Relaxed structures from a DFT study of Si on C's site in B4C (Cm)

They can include metastable forms and reference structures, such as a clean host or a free molecule. Learned potentials proposed many of the starting structures, and made any amorphous part.

A periodic cell (B252C62Si), relaxed in r2SCAN:
315
Lattice="1.4589 0 13.2618 -10.6971 -8.391 -4.4211 10.6971 -8.391 4.4211" pbc="T T T"
B -8.261 -9.296 -3.154
B -8.261 -7.486 -3.154
B -5.371 -9.764 -2.157
B -5.371 -7.017 -2.157
B -8.807 -8.391 -1.732
B -4.5 -11.185 -1.633
B -4.5 -5.596 -1.633
B -6.3 -11.183 -1.528
B -6.3 -5.599 -1.528
C -5.248 -8.391 -1.329
B -2.212 -11.186 -0.85
B -6.589 -8.39 -0.844
B -2.212 -5.595 -0.85
C -7.94 -8.391 -0.366
C -3.551 -11.188 -0.344
C -3.551 -5.594 -0.344
C -2.636 -13.982 -0.027
B 0 -11.185 -0.001
B -4.375 -8.391 -0.009
C -2.642 -8.391 -0.03
B -0.001 -5.597 -0.001
C -2.636 -2.799 -0.027
B 0.924 -15.334 0.437
B 0.924 -1.448 0.437
B 0.874 -12.621 0.519
B -3.499 -12.548 0.521
B -7.897 -9.751 0.514
B -3.502 -9.827 0.517
B 0.871 -9.752 0.526
B -7.897 -7.031 0.514
B -3.502 -6.955 0.517
B 0.872 -7.03 0.526
B -3.499 -4.234 0.521
B 0.874 -4.161 0.518
B -0.522 -15.858 1.314
B -1.973 -14.885 1.329
B -1.989 -13.082 1.341
B 2.382 -12.091 1.343
B -6.376 -10.284 1.332
B 2.38 -10.289 1.347
B -1.994 -9.291 1.339
B -1.994 -7.49 1.339
B -6.376 -6.497 1.332
B 2.38 -6.493 1.347
B 2.381 -4.69 1.343
B -1.989 -3.699 1.341
B -1.973 -1.896 1.329
B -0.521 -0.924 1.314
B -0.57 -12.096 1.428
B -0.572 -10.28 1.431
B -4.948 -9.3 1.421
B -4.949 -7.482 1.422
B -0.572 -6.502 1.431
B -0.571 -4.686 1.428
B 1.012 -15.344 2.168
B 1.012 -1.438 2.168
B -3.426 -12.562 2.27
B 0.94 -12.616 2.272
B 5.322 -12.565 2.272
B -7.807 -9.767 2.268
B -3.431 -9.813 2.265
B 0.944 -9.766 2.273
B 5.319 -9.814 2.282
B -7.806 -7.014 2.268
B -3.431 -6.968 2.265
B 0.945 -7.015 2.273
B 5.318 -6.968 2.282
B -3.426 -4.219 2.27
B 0.94 -4.166 2.272
B 5.322 -4.216 2.271
B -2.545 -13.982 2.791
B 1.819 -11.191 2.789
B -2.556 -8.391 2.783
B 6.198 -8.391 2.797
B 1.819 -5.59 2.789
B -2.545 -2.799 2.79
B 0.023 -11.19 2.903
B -4.352 -8.391 2.89
B 4.4 -8.391 2.914
B 0.023 -5.592 2.903
C 1.054 -14.013 3.075
C -3.295 -11.186 3.093
C 5.452 -11.192 3.101
C -7.689 -8.39 3.093
C 1.078 -8.391 3.1
C -3.295 -5.596 3.093
C 5.452 -5.589 3.101
C 1.054 -2.768 3.075
B -0.287 -13.992 3.583
B -4.638 -11.193 3.566
B 4.108 -11.189 3.575
B -9.03 -8.391 3.584
B -0.267 -8.391 3.571
B 8.496 -8.39 3.557
B -4.638 -5.589 3.566
B 4.109 -5.593 3.575
B -0.287 -2.789 3.583
C -1.624 -13.954 4.104
C -5.977 -11.194 4.07
C 2.769 -11.188 4.078
C -1.606 -8.391 4.073
C 7.16 -8.391 4.079
C -5.976 -5.588 4.07
C 2.769 -5.594 4.078
C -1.624 -2.828 4.104
B 1.926 -13.991 4.413
C 3.667 -13.987 4.385
B -2.433 -11.178 4.419
C -0.697 -11.182 4.396
B 6.327 -11.189 4.418
B -6.806 -8.391 4.404
C -5.071 -8.391 4.376
B 1.948 -8.391 4.42
C 3.681 -8.391 4.401
B -2.433 -5.604 4.419
C -0.697 -5.599 4.396
B 6.327 -5.593 4.418
B 1.926 -2.791 4.412
C 3.667 -2.794 4.385
B -1.561 -12.6 4.949
B 2.814 -12.551 4.936
B -5.926 -9.828 4.925
B 2.821 -9.828 4.945
B 7.205 -9.751 4.944
B -1.555 -9.747 4.94
B -5.927 -6.954 4.925
B -1.555 -7.035 4.94
B 2.821 -6.954 4.945
B 7.205 -7.031 4.944
B -1.561 -4.182 4.949
B 2.815 -4.231 4.936
B -4.418 -9.289 5.744
B -4.418 -7.493 5.744
B 1.374 -13.069 5.849
B 4.327 -13.085 5.756
B -0.049 -12.081 5.767
B 5.755 -12.098 5.846
B -2.999 -10.271 5.847
B -0.047 -10.283 5.762
B -7.37 -9.304 5.833
B 4.333 -9.292 5.767
B -7.37 -7.479 5.833
B 4.332 -7.489 5.767
B -2.998 -6.511 5.847
B -0.046 -6.499 5.762
B -0.049 -4.7 5.767
B 5.754 -4.684 5.846
B 1.374 -3.713 5.849
B 4.327 -3.697 5.756
B -0.055 -15.827 5.904
B 1.372 -14.873 5.89
B -3.004 -12.087 5.856
B 5.759 -10.28 5.85
B 1.377 -9.299 5.851
B 1.377 -7.483 5.851
B 5.759 -6.502 5.85
B -3.004 -4.695 5.856
B 1.372 -1.909 5.89
B -0.055 -0.954 5.904
B -1.487 -12.598 6.696
B 2.895 -12.558 6.687
B -5.847 -9.814 6.67
B -1.483 -9.76 6.689
B 2.893 -9.813 6.693
B 7.28 -9.764 6.693
B -5.847 -6.968 6.671
B -1.482 -7.022 6.689
B 2.892 -6.969 6.693
B 7.281 -7.018 6.693
B -1.487 -4.184 6.697
B 2.896 -4.223 6.687
B 10.855 -8.391 7.032
B 3.771 -13.982 7.203
B -0.609 -11.179 7.209
B -4.974 -8.391 7.188
B 3.763 -8.391 7.214
B -0.609 -5.602 7.209
B 3.771 -2.799 7.203
B 1.978 -13.973 7.325
B -2.403 -11.18 7.321
B 6.351 -11.185 7.321
B -6.76 -8.391 7.28
B 1.969 -8.391 7.323
B -2.403 -5.602 7.321
B 6.351 -5.597 7.321
B 1.978 -2.809 7.325
C -1.375 -13.953 7.546
C -5.708 -11.181 7.505
C 3.022 -11.187 7.516
C -1.346 -8.391 7.517
C 7.355 -8.391 7.516
C -5.708 -5.6 7.505
C 3.022 -5.595 7.516
C -1.375 -2.828 7.546
B 1.679 -11.185 7.992
B -2.691 -8.391 7.983
B 6.02 -8.391 7.995
B 1.679 -5.597 7.992
C 0.34 -11.182 8.498
C -4.03 -8.391 8.485
C 4.693 -8.391 8.519
C 0.34 -5.6 8.498
C -7.466 -8.391 8.745
Si 10.122 -8.391 8.695
B -0.488 -13.972 8.845
C 1.247 -13.975 8.812
B -4.843 -11.191 8.826
C -3.116 -11.189 8.812
B 3.889 -11.187 8.839
C 5.624 -11.183 8.819
B -9.198 -8.391 8.752
B -0.482 -8.391 8.839
C 1.25 -8.391 8.816
B -4.843 -5.591 8.826
C -3.116 -5.592 8.812
B 3.889 -5.595 8.839
C 5.624 -5.599 8.819
B -0.488 -2.81 8.846
C 1.247 -2.806 8.812
B 8.156 -8.391 8.903
B 0.388 -15.41 9.367
B -3.985 -12.627 9.365
B 4.764 -12.622 9.36
B 0.386 -12.54 9.363
B 9.058 -9.887 9.439
B -3.972 -9.752 9.352
B 0.39 -9.825 9.364
B 4.753 -9.753 9.373
B -3.972 -7.029 9.352
B 0.39 -6.957 9.364
B 4.753 -7.029 9.373
B 9.057 -6.894 9.439
B -3.986 -4.154 9.365
B 0.386 -4.242 9.363
B 4.764 -4.16 9.36
B 0.388 -1.372 9.367
B 1.9 -14.876 10.176
B 1.894 -13.078 10.175
B -2.476 -12.087 10.184
B 6.271 -12.088 10.187
B -5.408 -10.282 10.244
B -2.473 -10.287 10.183
B 6.249 -10.29 10.207
B 1.896 -9.291 10.186
B 1.895 -7.49 10.186
B -5.407 -6.499 10.244
B -2.473 -6.494 10.183
B 6.249 -6.491 10.207
B -2.477 -4.694 10.184
B 6.27 -4.694 10.188
B 1.894 -3.703 10.175
B 1.9 -1.906 10.176
B -1.058 -14.885 10.273
B -1.054 -13.069 10.277
B 3.317 -12.099 10.268
B 3.312 -10.284 10.275
B -1.053 -9.299 10.271
B 7.648 -9.306 10.325
B -1.054 -7.483 10.271
B 7.647 -7.476 10.325
B 3.312 -6.498 10.275
B 3.316 -4.683 10.269
B -1.054 -3.713 10.277
B -1.059 -1.898 10.273
B 0.46 -15.396 11.101
B 0.461 -12.555 11.111
B 4.834 -12.613 11.109
B 0.46 -9.812 11.113
B 4.819 -9.768 11.123
B 0.46 -6.97 11.113
B 4.82 -7.014 11.123
B 0.462 -4.227 11.111
B 4.834 -4.169 11.109
B 0.46 -1.385 11.101
B 9.175 -9.831 11.169
B 9.175 -6.951 11.169
B 1.338 -13.973 11.617
B 5.696 -11.191 11.64
B 1.334 -8.391 11.632
B 5.696 -5.591 11.64
B 1.338 -2.808 11.617
B -0.458 -13.979 11.743
B 3.905 -11.193 11.746
B -0.462 -8.391 11.741
B 10.065 -8.391 11.697
B 3.905 -5.59 11.746
B -0.458 -2.803 11.743
B 8.264 -8.391 11.787
C 0.591 -11.184 11.94
C 4.957 -8.391 11.95
C 0.591 -5.597 11.94
B 3.643 -13.96 12.381
B 7.981 -11.195 12.437
B 3.615 -8.391 12.424
B 7.981 -5.587 12.437
B 3.643 -2.821 12.38
C 2.305 -13.956 12.882
C 6.641 -11.182 12.931
C 2.277 -8.391 12.926
C 6.641 -5.6 12.931
C 2.305 -2.826 12.882
C 11.034 -8.391 12.96
C 3.189 -11.187 13.238
C 3.189 -5.594 13.238
B 5.825 -8.391 13.274
C 7.555 -8.391 13.259
B 6.698 -9.826 13.798
B 6.697 -6.956 13.798
B 8.212 -9.293 14.614
B 8.212 -7.488 14.614
B 5.268 -13.079 14.685
B 5.259 -9.299 14.706
B 5.258 -7.483 14.706
B 5.268 -3.703 14.685
C 11.29 -8.391 16.315

A periodic cell (B252C62Si, charge -2), relaxed in r2SCAN:
315
Lattice="1.4589 0 13.2618 -10.6971 -8.391 -4.4211 10.6971 -8.391 4.4211" pbc="T T T"
B -8.267 -9.294 -3.14
B -8.272 -7.482 -3.138
B -5.375 -9.764 -2.162
B -5.373 -7.017 -2.159
B -8.81 -8.389 -1.714
B -4.503 -11.184 -1.643
B -4.504 -5.593 -1.636
B -6.302 -11.188 -1.533
B -6.302 -5.595 -1.531
C -5.248 -8.39 -1.334
B -2.211 -5.586 -0.851
B -2.214 -11.195 -0.849
B -6.586 -8.398 -0.835
C -3.557 -11.18 -0.355
C -7.93 -8.395 -0.351
C -3.55 -5.589 -0.348
C -2.649 -13.975 -0.036
B -0.006 -11.197 0.01
B -4.371 -8.385 -0.015
C -2.637 -8.39 -0.031
B 0.001 -5.601 0.005
C -2.639 -2.799 -0.024
B 0.911 -15.339 0.465
B 0.853 -12.64 0.546
B -3.516 -12.541 0.507
B -7.901 -9.76 0.527
B -3.506 -9.823 0.513
B 0.864 -9.764 0.534
B -7.848 -7.016 0.524
B -3.491 -6.952 0.513
B 0.871 -7.036 0.53
B -3.5 -4.228 0.522
B 0.874 -4.163 0.526
B 0.916 -1.447 0.462
B -1.985 -14.875 1.336
B -2.009 -13.075 1.328
B -6.383 -10.282 1.337
B -1.999 -9.293 1.342
B -1.992 -7.493 1.343
B -6.33 -6.465 1.326
B 2.379 -6.497 1.349
B 2.38 -4.694 1.346
B -1.99 -3.696 1.345
B -1.976 -1.895 1.333
B -0.529 -15.867 1.353
B -0.591 -12.103 1.439
B 2.352 -12.12 1.372
B -0.581 -10.287 1.435
B 2.369 -10.309 1.356
B -4.954 -9.291 1.414
B -4.933 -7.47 1.411
B -0.57 -6.506 1.435
B -0.572 -4.689 1.433
B -0.527 -0.925 1.352
B 1.001 -15.347 2.199
B -3.456 -12.547 2.249
B 1.011 -1.439 2.195
B 0.881 -12.664 2.325
B 5.317 -12.563 2.268
B -3.445 -9.806 2.263
B 0.933 -9.78 2.279
B 5.314 -9.816 2.28
B -7.811 -9.748 2.276
B -7.697 -7.008 2.274
B -3.428 -6.965 2.263
B 0.943 -7.02 2.277
B 5.317 -6.971 2.273
B -3.427 -4.21 2.271
B 0.938 -4.168 2.279
B 5.323 -4.218 2.259
B -2.588 -13.947 2.764
B 1.795 -11.213 2.802
B -2.567 -8.389 2.785
B 6.195 -8.393 2.792
B 1.819 -5.595 2.792
B -2.547 -2.788 2.793
B 0.002 -11.203 2.91
B -4.371 -8.384 2.886
B 4.395 -8.393 2.911
B 0.022 -5.593 2.905
C -3.315 -11.174 3.089
C 5.444 -11.193 3.104
C -7.78 -8.369 3.075
C 1.072 -8.398 3.103
B -9.318 -8.255 3.136
C -3.292 -5.591 3.089
C 5.446 -5.59 3.086
C 1.055 -2.782 3.089
C 0.931 -14.055 3.151
B -4.653 -11.187 3.573
B 4.1 -11.196 3.584
B -0.272 -8.395 3.572
B 8.491 -8.386 3.561
B -4.628 -5.586 3.58
B 4.109 -5.598 3.573
B -0.282 -2.72 3.614
B -0.423 -14.359 3.812
C -1.766 -13.852 4.077
C -5.988 -11.191 4.079
C 2.759 -11.19 4.081
C -1.613 -8.382 4.072
C 7.152 -8.386 4.074
C -5.962 -5.583 4.085
C 2.771 -5.603 4.079
C -1.626 -2.796 4.101
B 1.903 -14.006 4.419
C 3.665 -13.979 4.374
B -2.452 -11.155 4.422
C -0.712 -11.175 4.397
B 6.326 -11.183 4.417
B -6.916 -8.394 4.39
C -5.112 -8.386 4.368
B 1.942 -8.395 4.424
C 3.674 -8.393 4.399
B -2.43 -5.59 4.417
C -0.698 -5.591 4.398
B 6.314 -5.588 4.407
B 1.93 -2.804 4.42
C 3.667 -2.798 4.386
B -1.595 -12.571 4.932
B 2.812 -12.558 4.933
B -5.956 -9.81 4.919
B 2.815 -9.831 4.947
B -1.564 -9.738 4.941
B 7.205 -9.745 4.942
B -5.958 -6.966 4.92
B -1.561 -7.027 4.938
B 2.816 -6.959 4.947
B 7.196 -7.022 4.937
B -1.559 -4.155 4.948
B 2.821 -4.241 4.939
B 4.34 -13.063 5.744
B -4.439 -9.278 5.743
B -4.441 -7.49 5.743
B -0.06 -12.087 5.758
B 5.757 -12.083 5.842
B -0.054 -10.283 5.76
B 5.759 -10.274 5.848
B -7.396 -9.306 5.84
B 4.33 -9.292 5.764
B -7.397 -7.481 5.839
B 4.327 -7.492 5.762
B -3.01 -6.505 5.841
B -0.053 -6.499 5.763
B 5.744 -6.496 5.838
B -0.051 -4.702 5.768
B 5.738 -4.677 5.831
B 4.323 -3.694 5.752
B 1.476 -14.874 5.932
B 1.379 -13.076 5.856
B -3.018 -12.065 5.864
B -3.012 -10.254 5.851
B 1.373 -9.3 5.855
B 1.373 -7.485 5.856
B -3.004 -4.686 5.854
B 1.388 -3.742 5.855
B 1.372 -1.966 5.906
B -0.048 -1.037 5.924
B 0.38 -16.098 6.215
B -1.494 -12.599 6.687
B 2.906 -12.553 6.689
B -5.863 -9.808 6.666
B -1.488 -9.755 6.689
B 2.894 -9.812 6.695
B 7.277 -9.754 6.688
B -5.868 -6.968 6.67
B -1.492 -7.019 6.688
B 2.893 -6.973 6.696
B 7.261 -7.004 6.677
B -1.487 -4.179 6.699
B 2.904 -4.229 6.692
B 10.849 -8.407 7.1
B 3.819 -13.963 7.196
B -0.616 -11.182 7.204
B -4.992 -8.387 7.188
B 3.773 -8.392 7.216
B -0.615 -5.602 7.21
B 3.768 -2.794 7.205
B 2.033 -13.965 7.339
B -2.409 -11.177 7.32
B 6.35 -11.178 7.321
B -6.779 -8.391 7.286
B 1.973 -8.393 7.325
B -2.41 -5.599 7.316
B 6.325 -5.589 7.301
B 1.985 -2.816 7.337
C -1.335 -13.978 7.506
C -5.719 -11.177 7.503
C 3.025 -11.181 7.52
C -1.348 -8.386 7.52
C 7.361 -8.378 7.487
C -5.725 -5.597 7.508
C 3.024 -5.601 7.522
C -1.374 -2.836 7.558
B 1.677 -11.199 7.983
B -2.697 -8.393 7.975
B 6.057 -8.394 8.04
B 1.678 -5.587 7.991
C 0.34 -11.188 8.493
C -4.036 -8.39 8.479
C 4.705 -8.392 8.521
C 0.339 -5.601 8.499
B -0.475 -13.985 8.833
C 1.267 -13.994 8.819
B -4.848 -11.193 8.822
C -3.12 -11.19 8.808
B 3.885 -11.186 8.846
C 5.619 -11.181 8.821
B -9.209 -8.394 8.782
C -7.473 -8.39 8.762
B -0.482 -8.392 8.84
C 1.251 -8.394 8.818
B -4.853 -5.591 8.828
C -3.123 -5.589 8.809
B 3.886 -5.599 8.847
C 5.615 -5.593 8.815
C 1.251 -2.805 8.827
B 8.178 -8.353 8.873
Si 10.246 -8.172 8.854
B -0.48 -2.81 8.858
B -3.979 -9.754 9.347
B -3.976 -7.029 9.35
B 8.944 -6.805 9.33
B 0.382 -15.444 9.374
B -3.977 -12.632 9.352
B 0.395 -12.552 9.358
B 4.766 -12.618 9.368
B 0.389 -9.832 9.362
B 4.748 -9.751 9.378
B 9.122 -9.818 9.412
B 0.392 -6.959 9.365
B 4.757 -7.031 9.377
B -3.994 -4.152 9.363
B 0.388 -4.243 9.37
B 4.754 -4.158 9.365
B 0.398 -1.368 9.396
B 1.889 -14.882 10.185
B 1.895 -13.085 10.184
B -2.475 -12.086 10.176
B 6.271 -12.08 10.192
B -5.414 -10.285 10.243
B -2.478 -10.287 10.176
B 6.257 -10.281 10.196
B 1.893 -9.296 10.187
B 1.897 -7.495 10.189
B -5.412 -6.501 10.247
B -2.477 -6.493 10.181
B 6.259 -6.485 10.206
B -2.481 -4.694 10.183
B 6.265 -4.684 10.187
B 1.892 -3.71 10.188
B 1.893 -1.915 10.192
B -1.061 -14.884 10.268
B -1.052 -13.07 10.265
B 3.316 -12.099 10.276
B 3.31 -10.285 10.282
B -1.055 -9.301 10.269
B 7.659 -9.288 10.282
B -1.053 -7.483 10.271
B 7.656 -7.479 10.315
B 3.316 -6.503 10.283
B 3.312 -4.69 10.28
B -1.055 -3.719 10.283
B -1.057 -1.908 10.285
B 0.452 -15.399 11.108
B 0.459 -12.558 11.109
B 4.834 -12.608 11.115
B 0.458 -9.817 11.113
B 4.821 -9.766 11.123
B 0.461 -6.974 11.115
B 4.827 -7.012 11.125
B 9.314 -6.973 11.077
B 0.458 -4.235 11.12
B 4.83 -4.169 11.113
B 0.456 -1.397 11.122
B 9.175 -9.826 11.18
B 1.328 -13.978 11.624
B 5.7 -11.184 11.639
B 1.333 -8.397 11.634
B 5.707 -5.589 11.639
B 1.333 -2.816 11.632
B -0.468 -13.976 11.739
B -0.462 -8.395 11.74
B 3.905 -11.195 11.756
B 8.244 -8.382 11.757
B 10.017 -8.436 11.798
B 3.911 -5.592 11.753
B -0.462 -2.812 11.753
C 0.589 -11.188 11.943
C 4.953 -8.389 11.95
C 0.594 -5.608 11.947
B 3.625 -13.97 12.39
B 7.985 -11.181 12.439
B 3.613 -8.399 12.428
B 8.017 -5.642 12.387
B 3.634 -2.809 12.385
C 2.289 -13.966 12.897
C 6.642 -11.181 12.93
C 2.276 -8.4 12.931
C 6.676 -5.604 12.916
C 2.301 -2.825 12.899
C 11.001 -8.429 13.033
C 7.546 -8.391 13.244
C 3.189 -5.598 13.243
C 3.181 -11.202 13.253
B 5.818 -8.393 13.276
B 6.695 -9.824 13.796
B 6.696 -6.96 13.79
B 8.211 -9.298 14.612
B 8.211 -7.494 14.605
B 5.258 -13.082 14.689
B 5.251 -9.308 14.708
B 5.255 -7.487 14.705
B 5.271 -3.709 14.677
C 11.287 -8.396 16.336

A periodic cell (B252C62Si, charge -1, atomic moments summing to 0.5 μB), relaxed in r2SCAN:
315
Lattice="1.4589 0 13.2618 -10.6971 -8.391 -4.4211 10.6971 -8.391 4.4211" pbc="T T T"
B -8.251 -9.285 -3.176
B -8.252 -7.473 -3.165
B -5.369 -9.761 -2.162
B -5.367 -7.015 -2.159
B -8.803 -8.385 -1.745
B -4.501 -11.184 -1.636
B -4.497 -5.593 -1.633
B -6.302 -11.178 -1.532
B -6.297 -5.598 -1.531
C -5.246 -8.389 -1.333
B -2.212 -11.187 -0.851
B -6.588 -8.393 -0.848
B -2.207 -5.588 -0.841
C -7.937 -8.391 -0.372
C -3.55 -11.188 -0.346
C -3.548 -5.591 -0.342
C -2.635 -13.981 -0.029
B 0 -11.182 -0.001
B -4.374 -8.389 -0.011
C -2.641 -8.389 -0.032
B 0.001 -5.59 0.005
C -2.631 -2.799 -0.021
B 0.94 -15.327 0.419
B 0.937 -1.44 0.43
B 0.876 -12.617 0.515
B -3.498 -12.548 0.52
B -7.905 -9.755 0.509
B -3.502 -9.826 0.515
B 0.871 -9.748 0.526
B -7.896 -7.034 0.508
B -3.501 -6.953 0.517
B 0.871 -7.025 0.528
B -3.493 -4.23 0.526
B 0.874 -4.154 0.529
B -0.508 -15.846 1.303
B -1.966 -14.883 1.325
B -1.987 -13.082 1.342
B 2.383 -12.088 1.341
B -6.38 -10.284 1.329
B 2.38 -10.285 1.347
B -1.994 -9.29 1.337
B -1.992 -7.489 1.339
B -6.376 -6.498 1.33
B 2.378 -6.487 1.348
B 2.374 -4.682 1.35
B -1.961 -1.894 1.339
B -0.503 -0.914 1.303
B -0.569 -12.095 1.427
B -0.572 -10.278 1.431
B -4.95 -9.3 1.418
B -4.948 -7.482 1.42
B -0.571 -6.496 1.434
B -0.567 -4.681 1.437
B -1.981 -3.695 1.352
B 1.028 -15.33 2.147
B 1.044 -1.437 2.151
B -3.424 -12.565 2.269
B 0.941 -12.614 2.27
B 5.325 -12.562 2.271
B -7.81 -9.77 2.264
B -3.43 -9.814 2.262
B 0.944 -9.764 2.274
B 5.318 -9.811 2.284
B -7.809 -7.018 2.262
B -3.43 -6.967 2.265
B 0.943 -7.007 2.276
B 5.317 -6.965 2.287
B -3.421 -4.214 2.275
B 5.321 -4.213 2.269
B 0.93 -4.14 2.291
B -2.539 -13.987 2.792
B 1.82 -11.19 2.788
B -2.556 -8.391 2.781
B 6.2 -8.39 2.801
B 1.815 -5.581 2.789
B -2.534 -2.797 2.814
B 0.024 -11.191 2.901
B -4.351 -8.392 2.886
B 4.399 -8.389 2.916
B 0.021 -5.577 2.907
C 1.058 -14.009 3.068
C -3.294 -11.187 3.091
C 5.454 -11.191 3.103
C -7.692 -8.393 3.089
C 1.079 -8.388 3.1
C -3.294 -5.597 3.095
C 5.449 -5.585 3.103
C 1.025 -2.755 3.068
B -0.281 -14.033 3.586
B -4.637 -11.194 3.562
B 4.112 -11.188 3.578
B -9.035 -8.394 3.574
B -0.266 -8.383 3.57
B 8.502 -8.393 3.562
B -4.636 -5.583 3.564
B 4.105 -5.588 3.576
B -0.31 -2.405 3.646
C -1.617 -13.975 4.104
C -5.975 -11.195 4.067
C 2.77 -11.188 4.077
C -1.606 -8.394 4.07
C 7.164 -8.392 4.08
C -5.977 -5.586 4.067
C 2.767 -5.593 4.079
C -1.646 -2.84 4.136
B 1.928 -13.994 4.406
C 3.67 -13.988 4.383
B -2.429 -11.184 4.416
C -0.695 -11.189 4.392
B 6.331 -11.188 4.421
B -6.806 -8.391 4.4
C -5.07 -8.391 4.37
B 1.95 -8.39 4.421
C 3.682 -8.39 4.403
B -2.432 -5.608 4.424
C -0.697 -5.594 4.397
B 6.328 -5.594 4.418
B 1.903 -2.785 4.393
C 3.661 -2.791 4.381
B -1.557 -12.615 4.944
B 2.815 -12.554 4.934
B -5.925 -9.828 4.921
B -1.552 -9.751 4.936
B 2.823 -9.827 4.944
B 7.212 -9.752 4.949
B -5.923 -6.953 4.919
B -1.554 -7.036 4.94
B 2.821 -6.952 4.946
B 7.21 -7.031 4.944
B -1.561 -4.181 4.936
B 2.808 -4.223 4.929
B -4.416 -9.291 5.74
B -4.414 -7.495 5.739
B 1.372 -13.076 5.844
B 4.328 -13.085 5.756
B -0.048 -12.086 5.762
B 5.757 -12.097 5.849
B -2.996 -10.275 5.843
B -0.045 -10.287 5.758
B -7.367 -9.302 5.83
B 1.379 -9.301 5.85
B 4.335 -9.292 5.768
B -7.366 -7.476 5.827
B 4.334 -7.49 5.768
B -2.996 -6.516 5.849
B -0.046 -6.5 5.762
B 5.763 -6.503 5.85
B -0.052 -4.702 5.762
B 5.755 -4.685 5.845
B 1.37 -3.716 5.844
B 4.325 -3.696 5.753
B -0.067 -15.861 5.867
B 1.364 -14.889 5.877
B -3 -12.091 5.853
B 5.762 -10.28 5.851
B 1.377 -7.484 5.852
B -3.003 -4.701 5.857
B 1.364 -1.917 5.897
B -0.069 -0.967 5.941
B -1.484 -12.603 6.692
B 2.893 -12.562 6.684
B -5.845 -9.813 6.666
B -1.48 -9.764 6.686
B 2.894 -9.814 6.692
B 7.284 -9.766 6.697
B -5.841 -6.966 6.663
B -1.482 -7.025 6.689
B 2.893 -6.97 6.693
B 7.286 -7.021 6.694
B -1.488 -4.189 6.691
B 2.895 -4.223 6.682
B 10.871 -8.364 7.013
B 3.768 -13.985 7.2
B -0.607 -11.183 7.204
B -4.97 -8.39 7.182
B 3.765 -8.392 7.215
B -0.609 -5.604 7.206
B 3.77 -2.8 7.199
B 1.973 -13.98 7.317
B -2.4 -11.184 7.317
B 6.355 -11.183 7.324
B -6.754 -8.385 7.272
B 1.97 -8.393 7.322
B -2.402 -5.603 7.319
B 6.355 -5.599 7.32
B 1.979 -2.813 7.323
C -1.369 -13.957 7.539
C -5.707 -11.179 7.502
C 3.022 -11.19 7.514
C -1.341 -8.396 7.515
C 7.356 -8.393 7.519
C -5.703 -5.601 7.502
C 3.024 -5.595 7.515
C -1.379 -2.84 7.556
B 1.679 -11.186 7.989
B -2.687 -8.386 7.974
B 6.024 -8.395 8.002
B 1.678 -5.591 7.985
C 0.34 -11.181 8.495
C -4.025 -8.388 8.479
C 4.694 -8.392 8.521
C 0.342 -5.599 8.498
Si 10.126 -8.536 8.665
B -9.189 -8.383 8.743
C -7.452 -8.374 8.731
B -0.488 -13.972 8.841
C 1.247 -13.976 8.807
B -4.839 -11.19 8.823
C -3.112 -11.191 8.809
B 3.889 -11.188 8.839
C 5.624 -11.18 8.822
B -0.48 -8.391 8.838
C 1.252 -8.39 8.817
B -4.837 -5.589 8.823
C -3.111 -5.59 8.812
B 3.89 -5.595 8.838
C 5.626 -5.599 8.818
B -0.489 -2.812 8.848
C 1.248 -2.807 8.812
B 8.165 -8.411 8.912
B -3.966 -9.752 9.347
B -3.967 -7.027 9.349
B 0.389 -15.408 9.366
B -3.984 -12.628 9.363
B 4.765 -12.62 9.361
B 0.386 -12.54 9.358
B 0.391 -9.825 9.363
B 4.749 -9.753 9.377
B 0.392 -6.955 9.363
B 4.755 -7.029 9.374
B 9.085 -6.933 9.432
B -3.982 -4.151 9.365
B 0.387 -4.242 9.364
B 4.766 -4.16 9.359
B 0.388 -1.372 9.367
B 8.971 -9.93 9.478
B 1.901 -14.873 10.173
B 1.893 -13.077 10.17
B -2.476 -12.086 10.182
B 6.271 -12.087 10.191
B -5.403 -10.277 10.236
B -2.47 -10.287 10.18
B 6.238 -10.286 10.22
B 1.895 -9.291 10.186
B 1.897 -7.489 10.187
B -5.4 -6.494 10.239
B -2.47 -6.491 10.182
B 6.255 -6.49 10.205
B -2.473 -4.692 10.185
B 6.272 -4.694 10.186
B 1.896 -3.703 10.175
B 1.901 -1.905 10.175
B -1.058 -14.882 10.27
B -1.054 -13.067 10.273
B 3.315 -12.099 10.267
B 3.307 -10.286 10.275
B -1.052 -9.299 10.269
B -1.052 -7.481 10.269
B 7.657 -7.469 10.321
B 3.314 -6.497 10.276
B 3.318 -4.683 10.268
B -1.051 -3.712 10.281
B -1.058 -1.897 10.274
B 7.621 -9.295 10.361
B 0.461 -15.393 11.098
B 0.461 -12.553 11.107
B 4.833 -12.613 11.109
B 0.46 -9.81 11.112
B 4.809 -9.768 11.128
B 0.461 -6.968 11.113
B 4.823 -7.013 11.123
B 0.464 -4.225 11.113
B 4.836 -4.168 11.108
B 0.461 -1.383 11.1
B 9.151 -9.833 11.188
B 9.175 -6.959 11.163
B 1.338 -13.97 11.612
B 5.689 -11.19 11.645
B 1.334 -8.389 11.632
B 5.7 -5.59 11.639
B 1.341 -2.806 11.617
B -0.458 -13.977 11.739
B 3.899 -11.193 11.747
B -0.462 -8.389 11.739
B 10.062 -8.394 11.701
B 3.907 -5.588 11.748
B -0.455 -2.801 11.746
B 8.255 -8.381 11.798
C 0.591 -11.183 11.938
C 0.593 -5.596 11.941
C 4.954 -8.389 11.953
B 3.647 -13.962 12.376
B 7.978 -11.191 12.436
B 3.613 -8.384 12.429
B 7.986 -5.608 12.424
B 3.645 -2.819 12.386
C 2.308 -13.944 12.871
C 6.638 -11.178 12.933
C 2.274 -8.388 12.928
C 6.647 -5.599 12.93
C 2.307 -2.824 12.88
C 11.034 -8.389 12.962
C 3.188 -11.184 13.239
C 3.191 -5.591 13.241
B 5.824 -8.386 13.278
C 7.552 -8.381 13.265
B 6.696 -9.821 13.8
B 6.694 -6.952 13.804
B 8.212 -9.29 14.615
B 8.21 -7.485 14.618
B 5.271 -13.076 14.682
B 5.258 -9.296 14.708
B 5.256 -7.478 14.711
B 5.267 -3.7 14.682
C 11.292 -8.387 16.309
